Relaxed surfaces of In3Ge3Li2 (I-4m2)

Miller indices refer to the conventional cell with roughly a = 4.4 Å, c = 18.9 Å. A slab's termination, or an adsorbate's site, needn't be the most stable one. Unless it was free, the lattice is the bulk crystal's, which may come from another functional.

A (103) slab (9 Ge, 9 In and 6 Li atoms), relaxed in PBEsol with the first 8 atoms held:
24
Lattice="4.407 0 0 -2.2035 11.4503 0 0 0 23.3856" pbc="T T F"
In 0 0.052 10.841
In 2.204 3.818 10.805
In 0 7.583 10.768
Ge 2.204 1.318 11.736
Ge 0 5.045 11.672
Ge 2.204 8.907 11.704
Li 2.204 6.343 12.59
Li 0 10.198 12.617
In -0.001 10.201 7.336
In -0.001 2.613 7.509
In 2.204 6.323 7.638
Ge -0.001 0.025 7.974
Ge 2.202 3.807 8.048
Ge 0 7.668 7.965
Li 2.203 1.276 9.093
Li 2.203 8.979 9.09
Ge 0.015 2.842 14.301
In 2.221 1.257 14.405
In 0.003 5.558 14.395
In 2.206 9.151 14.437
Ge 2.206 6.624 15.534
Li 2.208 3.986 15.561
Ge 0.003 10.351 15.56
Li 0.002 7.905 16.38

A (101) slab (9 Ge, 9 In and 6 Li atoms), relaxed in PBEsol with the first 8 atoms held:
24
Lattice="4.407 0 0 -2.2035 9.6055 0 0 0 26.4989" pbc="T T F"
In 2.204 8.595 11.459
Ge 2.204 0.452 11.804
Li 0 2 12.169
In 0 5.117 12.904
Ge 2.204 6.626 13.259
In 2.204 1.456 14.305
Ge 0 3.034 14.677
Li 2.204 4.573 15.039
Ge 2.198 1.785 7.257
Li -0.005 3.284 7.708
In -0.006 0.364 7.762
Ge 2.201 7.624 8.911
In -0.002 6.286 8.98
In 2.2 2.393 9.897
Ge -0.002 3.997 10.376
Li 2.203 5.489 10.841
In 2.207 7.48 15.816
Ge 0.003 8.983 16.046
Li 0.002 0.922 16.41
In 0.003 4.01 17.262
Ge 2.207 5.56 17.636
In 2.206 0.868 18.278
Ge 0.003 2.038 19.166
Li 2.206 3.64 19.427

A (001) slab (12 Ge, 12 In and 8 Li atoms), relaxed in PBEsol with the first 16 atoms held:
32
Lattice="4.407 0 0 0 8.814 0 0 0 31.5358" pbc="T T F"
Ge 0 2.204 11.845
Ge 0 6.611 11.845
Li 2.204 2.204 13.426
Li 2.204 6.611 13.426
In 0 0 13.466
In 0 4.407 13.466
Ge 2.204 0 15.016
Ge 2.204 4.407 15.016
In 2.204 2.204 16.519
In 2.204 6.611 16.519
Ge 0 2.204 18.022
Ge 0 6.611 18.022
In 0 0 19.573
Li 2.204 2.204 19.613
In 0 4.407 19.573
Li 2.204 6.611 19.613
In 0.004 0.808 7.506
In 4.404 3.601 7.505
Ge 2.201 4.526 8.592
Ge 2.207 8.693 8.59
In 2.204 2.202 10.156
In 2.204 6.611 10.244
Li 4.405 4.419 10.363
Li 0.004 8.802 10.362
Ge 2.283 8.655 21.228
Ge 2.095 4.383 21.38
Li 4.356 6.857 21.506
In 1.554 2.043 22.772
Li 4.207 4.403 23.031
In 2.067 6.56 23.167
Ge 3.712 0.64 23.428
Ge 4.254 7.268 24.532

A (116) slab (15 Ge, 15 In and 10 Li atoms), relaxed in PBEsol:
40
Lattice="6.2325 0 0 0 13.2215 0 0 0 23.2429" pbc="T T F"
Ge 4.433 2.183 6.721
Ge 4.662 6.617 6.989
Li 3.105 8.903 7.118
Li 3.023 13.158 7.12
Ge 4.788 11.141 7.176
In 5.741 4.249 7.668
In 5.942 8.837 7.679
In 5.961 0.315 7.818
In 3.283 2.241 9.204
Ge 1.62 4.36 9.341
In 3.239 6.57 9.28
Li 0.111 6.576 9.436
In 3.293 11.059 9.449
Ge 1.695 8.826 9.479
Li 0.133 11.089 9.524
Ge 1.747 0.06 9.57
Ge 4.724 2.186 11.484
Li 3.201 4.378 11.529
In 0.008 0.001 11.621
In 0.057 4.374 11.568
Ge 4.707 6.612 11.621
In 0.057 8.849 11.674
Li 3.201 8.845 11.714
Ge 4.724 11.037 11.759
Li 0.133 2.134 13.719
Ge 1.747 13.164 13.673
In 3.293 2.165 13.794
Ge 1.695 4.397 13.764
Li 0.111 6.647 13.807
Ge 1.62 8.864 13.902
In 3.239 6.653 13.963
In 3.283 10.982 14.039
In 5.961 12.908 15.425
In 5.942 4.386 15.564
In 5.741 8.975 15.575
Li 3.023 0.066 16.123
Ge 4.788 2.082 16.066
Li 3.105 4.32 16.125
Ge 4.662 6.606 16.254
Ge 4.433 11.04 16.522

A (105) slab (12 Ge, 12 In and 8 Li atoms), relaxed in PBEsol with the first 13 atoms held:
32
Lattice="4.407 0 0 -2.2035 14.4498 0 0 0 26.2388" pbc="T T F"
In 2.204 0.296 10.924
Ge 0 12.062 11.167
In 0 4.073 11.97
Ge 0 1.345 12.16
Li 2.204 13.091 12.38
In 2.204 7.729 12.873
Ge 2.204 5.077 13.153
Li 2.204 2.368 13.366
In 0 11.385 13.776
Ge 0 8.702 14.019
In 0 0.713 14.822
Ge 2.204 12.434 15.011
Li 2.204 9.731 15.231
Ge 2.204 0.695 8.157
In 2.204 13.515 8.314
In 2.204 3.345 8.46
Ge 0 4.634 9.191
In 0 7.324 9.439
Li 0 1.807 9.557
In 2.204 11.126 9.982
Ge 2.204 8.488 10.197
Li 2.204 5.666 10.555
In 2.204 4.85 15.802
Li 0 13.618 15.934
Ge 0 6.832 15.981
Ge 2.204 1.916 16.122
In 0 9.367 17.051
Li 2.204 7.319 17.412
Ge 2.204 11.095 17.374
In 2.204 13.872 17.88
Ge 2.204 0.811 18.428
Li 0 12.094 18.536

A (102) slab (18 Ge, 18 In and 12 Li atoms), relaxed in PBEsol with the first 19 atoms held:
48
Lattice="4.407 0 0 0 20.672 0 0 0 26.3493" pbc="T T F"
In 0 9.34 11.156
Ge 0 14.615 11.207
Li 0 19.712 11.173
In 2.204 5.638 11.847
Ge 2.204 10.806 11.847
In 0 1.936 12.539
Ge 0 6.998 12.488
Li 0 12.237 12.522
In 2.204 18.737 13.15
Ge 2.204 3.339 13.2
Li 2.204 8.436 13.166
In 0 15.035 13.841
Ge 0 20.203 13.841
Li 2.204 0.961 14.515
In 2.204 11.333 14.532
Ge 2.204 16.394 14.481
In 0 7.461 15.143
Ge 0 12.736 15.193
Li 0 17.833 15.159
In 0 11.588 7.597
Ge 2.204 13.054 7.691
In 2.204 7.668 8.392
Ge 0 9.06 8.394
Li 0 14.36 8.487
In 0 3.928 8.834
Ge 2.204 5.21 9.134
Li 2.204 10.55 9.204
In 2.204 0.077 9.323
Ge 0 1.445 9.733
In 0 16.966 10.219
Ge 2.204 18.346 10.352
In 2.204 13.215 10.456
Li 2.204 2.86 10.589
Ge 0 4.915 15.784
In 2.204 3.473 15.933
Ge 2.204 8.886 15.903
In 0 0.091 16.517
Li 0 10.346 16.47
Li 2.204 6.333 16.751
In 2.204 17.262 17.084
Ge 2.204 1.375 17.455
Ge 2.204 14.599 17.54
In 0 13.073 17.865
Ge 0 18.497 18.038
In 2.204 10.129 18.332
Li 0 15.931 18.56
Li 2.204 19.829 18.746
Ge 0 10.984 19.529

A (100) slab (15 Ge, 15 In and 10 Li atoms), relaxed in PBEsol:
40
Lattice="4.407 0 0 0 18.6988 0 0 0 23.154" pbc="T T F"
Ge 0 4.641 6.941
Ge 0 11.017 6.947
Ge 0 17.21 6.867
Li 2.204 12.601 7.034
Li 2.204 6.258 7.058
In 2.204 3.303 7.564
In 2.204 16.013 7.608
In 2.204 9.763 7.813
In 0 18.539 9.201
In 0 6.076 9.264
In 0 12.32 9.324
Ge 2.204 1.358 9.433
Li 0 2.959 9.424
Ge 2.204 7.657 9.375
Ge 2.204 13.975 9.442
Li 0 15.505 9.465
In 2.204 3.007 11.577
Ge 0 4.606 11.577
Li 2.204 6.16 11.577
In 2.204 9.229 11.577
Ge 0 10.776 11.577
Li 2.204 12.302 11.577
In 2.204 15.695 11.577
Ge 0 17.26 11.577
Ge 2.204 1.358 13.721
Li 0 2.959 13.73
Ge 2.204 13.975 13.712
Li 0 15.505 13.689
Ge 2.204 7.657 13.779
In 0 12.32 13.83
In 0 6.076 13.89
In 0 18.539 13.953
In 2.204 9.763 15.341
In 2.204 16.013 15.546
In 2.204 3.303 15.59
Li 2.204 6.258 16.096
Li 2.204 12.601 16.12
Ge 0 4.641 16.213
Ge 0 11.017 16.207
Ge 0 17.21 16.287
